Relaxed point defects in BeGa2O4 (I-42d)

Each is one defect in a periodic cell, named by the atoms that it adds and removes. Nearby atoms may have rearranged, and its site needn't be the most stable one. Unless it was free, the lattice is the bulk crystal's, which may come from another functional.

One interstitial H atom (Be16Ga32HO64, charge +1), loosely relaxed in r2SCAN:
113
Lattice="6.5857 -6.5857 6.4835 6.5857 6.5857 6.4835 -6.5857 -6.5857 6.4835" pbc="T T T"
O 0.024 -1.376 2.325
Ga 1.639 -2.271 2.442
Be -0.005 -0.021 3.262
O 1.358 -3.339 3.942
O -1.388 -3.258 3.957
Ga 2.254 1.63 4.056
O 1.366 0.018 4.175
Be -0.008 -3.3 4.869
O 3.327 1.925 5.545
O -3.284 -4.666 5.583
O 3.342 -4.658 5.552
O 3.255 -1.937 5.576
Ga -1.66 -5.573 5.686
Ga 4.939 -5.572 5.675
Ga 1.643 -1.033 5.686
Ga 4.939 1.038 5.665
O -0.056 -4.662 5.798
O 0.036 -1.94 5.8
Be -3.265 -3.276 6.428
Be 3.292 -3.31 6.489
O -4.651 -6.611 7.171
O -1.935 -6.635 7.187
O 4.666 -6.619 7.187
O 1.931 -6.529 7.179
O 1.925 0.03 7.188
O 4.656 -0.031 7.162
Ga 1.005 -4.934 7.301
Ga -1.025 -1.643 7.295
Ga 5.517 -1.631 7.325
Ga 5.556 4.934 7.294
O 1.935 -3.342 7.42
O 4.686 -3.271 7.392
O -1.976 -3.237 7.403
O 4.648 3.329 7.41
Be -3.29 -6.609 8.101
Be 3.292 -6.577 8.106
Be 3.293 0.002 8.104
O 0.056 -7.947 8.798
O -0.077 -5.223 8.789
O 6.565 -5.234 8.824
O 0.027 -1.372 8.8
O 6.599 -1.345 8.809
O 6.53 1.378 8.809
Ga 1.652 -8.872 8.906
Ga -1.674 -4.308 8.898
Ga 4.955 -4.319 8.916
Ga 1.651 -2.252 8.905
Ga 4.926 2.287 8.923
O -3.336 -7.951 9.045
O 3.247 -7.945 9.032
O -3.305 -5.2 8.99
O 3.349 -5.216 9.033
Ga 8.213 -2.191 9.019
O 3.282 -1.377 9.013
O 3.334 1.357 9.031
Be -0.008 -6.581 9.711
Be -0.001 -0.007 9.724
Be 6.562 0.026 9.738
O 1.372 -9.946 10.405
O -1.335 -9.823 10.45
O -1.378 -3.268 10.41
O 1.363 -3.307 10.416
O 5.234 -3.258 10.416
O 7.945 -3.339 10.426
Ga -2.296 -8.243 10.545
Ga 4.316 -8.225 10.524
Ga 2.299 -4.889 10.525
Ga 4.323 -1.652 10.536
Ga 2.273 1.616 10.531
Ga 8.86 1.645 10.538
O 1.365 -6.492 10.629
O 1.373 0.007 10.642
O 7.957 0.024 10.637
O -1.33 -6.678 10.699
O 5.223 -6.627 10.662
O 5.21 -0.034 10.663
Be 0.032 -9.925 11.316
Be -0.011 -3.299 11.335
Be 6.586 -3.294 11.36
O 3.227 -8.503 12.024
O 3.336 -4.661 12.05
O 3.267 -1.946 12.036
O 9.838 -1.925 12.036
Ga 1.709 -7.457 12.131
Ga 1.644 -1.077 12.134
Ga 4.946 -5.561 12.163
Ga 8.234 -1.008 12.169
O -0.011 -11.273 12.281
O -0.04 -4.654 12.271
O 6.554 -4.661 12.276
O 0.016 -1.937 12.264
O 6.629 -1.924 12.272
O 0.238 -8.626 12.435
Be 3.304 -3.296 12.981
Be 9.873 -3.293 12.957
H 1.06 -9.354 13.199
O 4.646 -6.63 13.656
O 1.924 -6.513 13.693
Ga 1.01 -11.635 13.794
Ga 0.997 -4.908 13.793
Ga 7.609 -4.945 13.784
Ga 5.578 -1.648 13.782
O 1.798 -9.865 13.851
O 1.927 -3.317 13.896
O 8.515 -3.338 13.885
O 4.666 -3.25 13.911
Be 3.307 -6.564 14.603
O 6.548 -5.225 15.289
Ga 4.953 -4.3 15.418
O 3.263 -7.956 15.513
O 3.352 -5.213 15.531
Ga 4.332 -8.232 17.029
O 5.229 -6.623 17.138

One interstitial H atom (Be16Ga32HO64, charge -1), loosely relaxed in r2SCAN:
113
Lattice="6.5857 -6.5857 6.4835 6.5857 6.5857 6.4835 -6.5857 -6.5857 6.4835" pbc="T T T"
H 0 0 0.034
O 0.067 -1.352 2.333
Ga 1.663 -2.259 2.447
O 1.381 -3.336 3.948
O -1.354 -3.219 3.93
Ga 2.297 1.643 4.069
O 1.37 0.047 4.193
Be 0.002 -3.283 4.86
O -3.216 -4.642 5.519
O 3.406 -4.667 5.565
O 3.26 -1.938 5.561
O 3.351 1.936 5.582
Ga -1.642 -5.583 5.663
Ga 5.034 -5.629 5.747
Ga 1.657 -1.026 5.686
Ga 4.938 0.996 5.687
O -0.059 -4.639 5.788
O 0.049 -1.927 5.799
Be -3.321 -3.324 6.494
Be 3.316 -3.313 6.485
O 4.472 -6.669 7.199
O -1.856 -6.617 7.189
O 1.856 -6.553 7.188
O -4.472 -6.502 7.2
O 4.649 -0.061 7.188
O 1.938 0.047 7.181
Ga 5.65 5.071 7.232
Ga 0.994 -4.931 7.29
Ga 5.581 -1.652 7.312
Ga -1.026 -1.647 7.293
O 1.929 -3.338 7.394
O -1.942 -3.247 7.419
O 4.675 3.438 7.413
O 4.636 -3.226 7.46
Be -3.212 -6.57 8.138
Be 3.211 -6.6 8.137
Be 3.3 0.007 8.118
O 0.041 -7.948 8.806
O -0.04 -5.22 8.804
O 6.519 -5.232 8.815
O 0.047 -1.36 8.788
O 6.662 -1.365 8.797
O 6.51 1.368 8.796
Ga 1.632 -8.871 8.92
Ga -1.632 -4.3 8.918
Ga 4.923 -4.324 8.93
Ga 1.644 -2.286 8.908
Ga 8.233 -2.346 8.887
Ga 4.939 2.348 8.886
O -3.31 -7.951 9.043
O 3.309 -5.218 9.042
O 3.228 -1.351 9.05
O 3.355 1.384 9.027
O 3.192 -7.93 9.091
O -3.193 -5.24 9.09
Be 0.001 -6.583 9.73
Be 6.586 -6.584 9.743
Be 6.586 0.002 9.727
O 1.366 -9.916 10.42
O -1.346 -9.791 10.372
O 1.346 -3.379 10.372
O 7.938 -3.366 10.414
O -1.366 -3.255 10.419
O 5.204 -3.248 10.431
Ga -2.268 -8.22 10.545
Ga 2.271 -4.948 10.546
Ga 2.279 1.651 10.529
Ga 4.289 -8.227 10.552
Ga 4.262 -1.656 10.566
Ga 8.91 1.659 10.567
O -1.356 -6.626 10.66
O 5.215 -6.63 10.676
O 1.357 -6.541 10.661
O 5.227 -0.078 10.662
O 1.358 0.064 10.658
O 7.944 0.082 10.663
Be -0.012 -9.815 11.325
Be 0.012 -3.356 11.325
Be 6.582 -3.301 11.343
O 3.327 -4.645 12.046
O 3.18 -1.916 12.047
O 9.802 -1.942 12.001
O 3.234 -8.52 12.064
Ga 8.228 -1.001 12.145
Ga 1.647 -7.579 12.17
Ga 4.928 -5.558 12.17
Ga 1.551 -0.955 12.23
O -0.1 -11.07 12.266
O 0.031 -8.453 12.27
O -0.032 -4.715 12.271
O 6.536 -4.656 12.284
O 0.099 -2.1 12.264
O 6.644 -1.944 12.27
Be 3.27 -3.268 12.969
Be 9.907 -3.258 12.977
Ga 0.937 -11.655 13.716
O 4.646 -6.632 13.665
O 1.937 -6.523 13.671
Ga 1.006 -4.931 13.795
Ga 7.612 -4.936 13.777
Ga 5.593 -1.652 13.775
O 1.91 -10.02 13.896
O 1.949 -3.356 13.942
O 8.527 -3.335 13.902
O 4.656 -3.244 13.879
Be 3.285 -6.592 14.602
O 6.538 -5.223 15.271
Ga 4.941 -4.298 15.391
O 3.229 -7.967 15.512
O 3.356 -5.232 15.532
Be 6.586 -6.584 16.214
Ga 4.308 -8.236 17.012
O 5.228 -6.646 17.141
